Relaxed surfaces of BiDy3K4Se8 (R-3m)

Miller indices refer to the conventional cell with roughly a = 8.4 Å, c = 22.8 Å. A slab's termination, or an adsorbate's site, needn't be the most stable one. Unless it was free, the lattice is the bulk crystal's, which may come from another functional.

A (01-12) slab (2 Bi, 6 Dy, 8 K and 16 Se atoms), relaxed in r2SCAN with the first 16 atoms held:
32
Lattice="8.4381 0 0 0 9.0372 0 0 0 25.1695" pbc="T T F"
Se 0 5.099 10.866
Se 4.219 5.092 10.918
Dy 2.11 3.128 11.05
Dy 6.329 3.128 11.05
K 2.11 7.647 11.05
K 6.329 7.647 11.05
Se 0 1.164 11.182
Se 4.219 1.157 11.235
Se 2.151 3.162 13.935
Se 6.287 3.162 13.935
Bi 0 1.159 14.128
Dy 4.219 1.159 14.128
K 0 5.677 14.128
K 4.219 5.677 14.128
Se 2.151 8.193 14.32
Se 6.287 8.193 14.32
K 0 0.608 7.817
K 4.219 0.639 7.837
Se 2.062 7.07 7.799
Se 6.376 7.07 7.799
Bi 4.219 5.26 8.144
Se 2.038 3.131 8.192
Se 6.4 3.131 8.192
Dy 0 5.137 8.165
Se 4.219 1.112 17.023
Dy 2.113 8.137 17.043
Dy 6.325 8.137 17.043
Se 0 1.099 17.139
K 2.111 3.698 17.357
K 6.328 3.698 17.357
Se 0 6.305 17.399
Se 4.219 6.316 17.455

A (11-20) slab (3 Bi, 9 Dy, 12 K and 24 Se atoms), relaxed in r2SCAN:
48
Lattice="9.0372 0 0 1.1585 12.3098 0 0 0 28.3007" pbc="T T F"
K 2.633 3.077 7.704
Se 3.277 6.483 7.778
Se 3.223 11.949 7.773
Dy 3.17 9.185 8.297
K 9.58 6.129 9.665
K 4.616 0 9.801
Bi 0.302 0.126 9.93
Se 9.168 2.895 9.905
Se 4.988 3.303 9.955
Se 1.146 9.317 10.029
Dy 4.792 6.057 10.1
Se 5.134 8.984 10.106
Dy 7.06 3.073 11.881
Se 7.068 5.978 11.862
Se 7.006 0.218 12.039
K 7.646 9.253 12.027
K 2.524 3.079 12.101
Se 2.968 6.335 12.127
Dy 3.084 9.226 12.147
Se 3.152 12.138 12.081
K 4.554 0.073 14.15
Dy 8.872 0.096 14.15
Se 8.964 2.915 14.15
Se 5.156 3.265 14.15
Bi 5.123 6.073 14.15
K 9.435 6.151 14.15
Se 5.082 9.168 14.15
Se 1.089 9.463 14.15
K 2.524 3.079 16.2
Se 2.968 6.335 16.174
Dy 3.084 9.226 16.154
Se 3.152 12.138 16.22
Se 7.006 0.218 16.262
K 7.646 9.253 16.274
Dy 7.06 3.073 16.42
Se 7.068 5.978 16.438
Dy 4.792 6.057 18.201
Se 5.134 8.984 18.195
Se 4.988 3.303 18.346
Se 1.146 9.317 18.271
Bi 0.302 0.126 18.371
Se 9.168 2.895 18.396
K 4.616 0 18.5
K 9.58 6.129 18.636
Dy 3.17 9.185 20.003
Se 3.277 6.483 20.523
Se 3.223 11.949 20.528
K 2.633 3.077 20.597

A (0001) slab (2 Bi, 6 Dy, 8 K and 16 Se atoms), relaxed in r2SCAN with the first 12 atoms held:
32
Lattice="8.4381 0 0 -4.219 7.3076 0 0 0 30.7833" pbc="T T F"
Se 0 0 13.146
Se -2.068 3.678 13.169
Se 2.068 3.678 13.169
Se 0 7.259 13.169
K 2.11 1.218 15.392
K 6.329 1.218 15.392
K 0 4.872 15.392
K 4.219 4.872 15.392
Se 4.219 2.436 17.637
Se 0 2.484 17.614
Se -2.068 6.066 17.614
Se 2.068 6.066 17.614
K 2.111 3.643 8.182
K 6.327 3.643 8.182
Se 2.061 1.169 9.996
Se 6.377 1.169 9.996
Se 0 4.882 10.028
Se 4.219 4.953 9.982
Bi 4.219 2.384 11.544
Dy 0 2.421 11.612
Dy -2.11 6.103 11.597
Dy 2.11 6.103 11.597
Dy -2.109 3.67 19.196
Dy 2.109 3.67 19.196
Dy 0 7.286 19.214
Bi 4.219 7.26 19.193
Se 0 4.878 20.749
Se 2.158 1.225 20.793
Se 6.28 1.225 20.793
Se 4.219 4.845 20.781
K 0 2.43 22.597
K 4.219 2.459 22.677

A (12-32) slab (4 Bi, 12 Dy, 16 K and 32 Se atoms), relaxed in r2SCAN with the first 32 atoms held:
64
Lattice="12.3641 0 0 4.9119 14.1402 0 0 0 27.8051" pbc="T T F"
Se 5.763 5.598 11.78
Se 14.396 12.624 11.81
K 2.456 5.811 11.891
Dy 8.638 5.811 11.891
Dy 4.912 12.881 11.891
K 11.094 12.881 11.891
Se 11.513 6.025 12.001
Se 7.792 13.139 11.971
Se 2.826 2.766 13.149
Bi 5.759 3.035 13.233
K 11.941 3.035 13.233
Se 11.521 9.866 13.202
K 8.215 10.105 13.233
Dy 14.397 10.105 13.233
Se 8.691 3.304 13.317
Se 4.908 10.344 13.264
Se 12.368 0.045 14.465
Se 8.637 7.071 14.495
Dy 2.879 0.259 14.575
K 9.061 0.259 14.575
K 5.335 7.329 14.575
Dy 11.517 7.329 14.575
Se 5.755 0.472 14.686
Se 14.398 7.586 14.656
Se 14.344 11.354 15.834
Se 5.763 4.314 15.887
K 2.456 4.552 15.918
Dy 8.638 4.552 15.918
Se 11.513 4.791 15.949
Bi 4.912 11.623 15.918
K 11.094 11.623 15.918
Se 7.844 11.891 16.002
K 6.189 0.02 7.766
Se 14.406 13.738 7.811
Se 2.899 0.261 8.039
Bi 4.93 14.007 8.169
K 8.257 11.286 9.025
Se 11.526 11.122 9.117
Se 4.899 11.544 9.312
Dy 14.271 11.463 9.357
K 9.032 1.517 10.402
K 5.35 8.439 10.403
Se 12.402 1.284 10.484
Se 8.638 8.243 10.457
Dy 3.051 1.304 10.574
Se 5.758 1.697 10.606
Se 14.484 8.909 10.64
Bi 11.432 8.717 10.677
Dy 5.802 1.682 17.117
Se 2.899 1.512 17.193
Se 11.529 8.688 17.152
Dy 14.257 9.046 17.229
Se 4.87 9.004 17.302
K 11.913 1.956 17.36
Se 8.56 2.16 17.399
K 8.229 8.841 17.403
Se 4.919 13.076 18.511
Dy 7.886 13.075 18.462
Se 10.62 13.484 18.733
K 13.924 13.274 18.782
Dy 4.884 10.562 19.519
Se 14.537 10.105 19.824
K 11.089 10.412 19.998
Se 7.594 10.757 20.045
